Relaxed crystal structures

K2O (Fd-3m), relaxed in HSE06:
{"group": "Fd-3m", "origin": 2, "cell": {"a": 11.583}, "sites": [["O", "8a", 0.125, 0.125, 0.125], ["K", "16c", 0, 0, 0]]}

K2O (I41/amd), relaxed in HSE06:
{"group": "I4_1/amd", "origin": 1, "cell": {"a": 5.128, "c": 13.352}, "sites": [["O", "4a", 0, 0, 0], ["K", "8e", 0, 0, 0.1973]]}

K2O (I4/m), relaxed in HSE06:
{"group": "I4/m", "cell": {"a": 13.657, "c": 4.158}, "sites": [["O", "8h", 0.3448, 0.1598, 0], ["K", "8h", 0.1625, 0.2222, 0], ["K", "8h", 0.5395, 0.1591, 0]]}

K2O (I4/mmm), relaxed in HSE06:
{"group": "I4/mmm", "cell": {"a": 14.678, "c": 5.092}, "sites": [["O", "8h", 0.1686, 0.1686, 0], ["K", "8h", 0.2949, 0.2949, 0], ["K", "8i", 0.197, 0, 0]]}

K2O (Imma), relaxed in HSE06:
{"group": "Imma", "cell": {"a": 8.362, "b": 5.089, "c": 12.358}, "sites": [["O", "4e", 0, 0.25, 0.137], ["K", "4e", 0, 0.25, 0.9247], ["K", "4c", 0.25, 0.25, 0.25]]}

K2O (Fd-3m), relaxed in HSE06:
{"group": "Fd-3m", "origin": 2, "cell": {"a": 11.464}, "sites": [["O", "16d", 0.5, 0.5, 0.5], ["K", "32e", 0.2737, 0.2737, 0.2737]]}

K2O (C2/m), relaxed in HSE06:
{"group": "C2/m", "cell": {"a": 16.877, "b": 5.106, "c": 8.758, "beta": 105.94}, "sites": [["O", "4i", 0.1974, 0, 0.2998], ["O", "4i", 0.1008, 0, 0.709], ["K", "4i", 0.1266, 0, 0.0089], ["K", "4i", 0.2537, 0, 0.6351], ["K", "4i", 0.0616, 0, 0.3899], ["K", "4i", 0.3521, 0, 0.2899]]}
